Relaxed structures: Pm-3m BaSnO3(100) on P42/ncm AuBr(001)

1 cell of BaSnO3(100) on 1 of AuBr(001), with [001] along [100]; the film is strained by +1.5% and +1.5% in the plane and −0.6% along its normal. The learned potential PET-MAD placed the film on the substrate, for up to three pairs of terminations. DFT then relaxed up to 6 Å on each side of the interface, with the rest of the substrate held and the rest of the film rigid, and the same atoms of each slab alone.

The interface (6 Au, 5 Ba, 6 Br, 15 O and 5 Sn atoms), relaxed in r2SCAN+rVV10:
37
Lattice="4.1836 0 0 0 4.1836 0 0 0 51.2" pbc="T T F"
Br 0.002 2.089 6.769
Au 1.048 1.041 8.762
Au 3.141 3.131 8.764
Br 2.095 4.176 10.748
Br 0 2.092 13.051
Au 3.138 1.046 15.037
Au 1.046 3.138 15.037
Br 2.092 0 17.023
Br 0.009 2.087 19.312
Au 1.081 1.023 21.285
Au 3.119 3.17 21.266
Br 2.11 0.011 23.323
O 2.507 3.855 26.069
Ba 0.367 1.802 26.169
O 2.48 1.782 28.102
O 0.392 3.877 28.103
Sn 2.481 3.876 28.083
O 2.485 3.873 30.14
Ba 0.392 1.782 30.158
O 2.484 1.782 32.179
O 0.392 3.874 32.179
Sn 2.484 3.874 32.179
Ba 0.392 1.782 34.228
O 2.484 3.874 34.228
O 2.484 1.782 36.277
O 0.392 3.874 36.277
Sn 2.484 3.874 36.277
Ba 0.392 1.782 38.325
O 2.484 3.874 38.325
O 2.487 1.782 40.368
O 0.393 3.872 40.369
Sn 2.485 3.873 40.365
O 2.484 3.873 42.408
Ba 0.391 1.778 42.464
O 2.487 1.779 44.42
O 0.391 3.871 44.419
Sn 2.482 3.872 44.419

The strained slab of Pm-3m BaSnO3(100) alone (5 Ba, 15 O and 5 Sn atoms), relaxed in r2SCAN+rVV10:
25
Lattice="4.1836 0 0 0 4.1836 0 0 0 32" pbc="T T F"
O 2.489 3.874 6.819
Ba 0.392 1.78 6.975
Sn 2.486 3.873 8.84
O 2.487 1.781 8.872
O 0.395 3.873 8.872
Ba 0.395 1.782 10.926
O 2.487 3.874 10.901
O 2.488 1.783 12.943
O 0.396 3.875 12.943
Sn 2.488 3.875 12.943
Ba 0.396 1.783 14.991
O 2.488 3.875 14.991
O 2.488 1.783 17.04
O 0.396 3.875 17.04
Sn 2.488 3.875 17.04
Ba 0.396 1.783 19.089
O 2.488 3.875 19.089
O 2.491 1.783 21.131
O 0.397 3.874 21.132
Sn 2.488 3.874 21.128
Ba 0.394 1.78 23.228
O 2.487 3.874 23.172
O 2.491 1.78 25.184
O 0.394 3.872 25.183
Sn 2.486 3.873 25.182

The interface (6 Au, 5 Ba, 6 Br, 15 O and 5 Sn atoms), relaxed in r2SCAN+rVV10:
37
Lattice="4.1836 0 0 0 4.1836 0 0 0 51.2" pbc="T T F"
Br 0.002 2.089 6.758
Au 1.048 1.041 8.751
Au 3.141 3.131 8.754
Br 2.095 4.176 10.738
Br 0 2.092 13.04
Au 3.138 1.046 15.026
Au 1.046 3.138 15.026
Br 2.092 0 17.012
Br 0.019 2.058 19.321
Au 1.069 0.997 21.3
Au 3.145 3.104 21.3
Br 2.102 4.134 23.3
Sn 0.016 1.994 26.058
O 2.108 1.995 26.075
O 0.017 4.086 26.075
Ba 2.109 4.085 28.027
O 0.017 1.993 28.067
Sn 0.018 1.993 30.111
O 2.109 1.993 30.109
O 0.018 4.085 30.109
O 0.018 1.993 32.148
Ba 2.11 4.085 32.148
Sn 0.018 1.993 34.197
O 2.11 1.993 34.197
O 0.018 4.085 34.197
O 0.018 1.993 36.245
Ba 2.11 4.085 36.245
Sn 0.018 1.993 38.294
O 2.11 1.993 38.294
O 0.018 4.085 38.294
O 0.017 1.993 40.342
Ba 2.107 4.081 40.307
Sn 0.017 1.991 42.396
O 2.11 1.991 42.373
O 0.018 4.083 42.372
Ba 2.111 4.083 44.271
O 0.014 1.991 44.42

The strained slab of Pm-3m BaSnO3(100) alone (5 Ba, 15 O and 5 Sn atoms), relaxed in r2SCAN+rVV10:
25
Lattice="4.1836 0 0 0 4.1836 0 0 0 32" pbc="T T F"
Sn 0.021 1.989 6.825
O 2.112 1.989 6.826
O 0.021 4.08 6.826
O 0.02 1.989 8.83
Ba 2.112 4.08 8.785
Sn 0.021 1.989 10.877
O 2.112 1.989 10.869
O 0.021 4.081 10.869
O 0.021 1.99 12.913
Ba 2.112 4.082 12.913
Sn 0.021 1.99 14.962
O 2.112 1.99 14.962
O 0.021 4.082 14.962
O 0.021 1.99 17.011
Ba 2.112 4.082 17.011
Sn 0.021 1.99 19.059
O 2.112 1.99 19.059
O 0.021 4.082 19.059
O 0.02 1.99 21.107
Ba 2.109 4.078 21.073
O 2.112 1.988 23.138
O 0.021 4.08 23.138
Sn 0.019 1.988 23.161
Ba 2.114 4.08 25.037
O 0.017 1.988 25.185
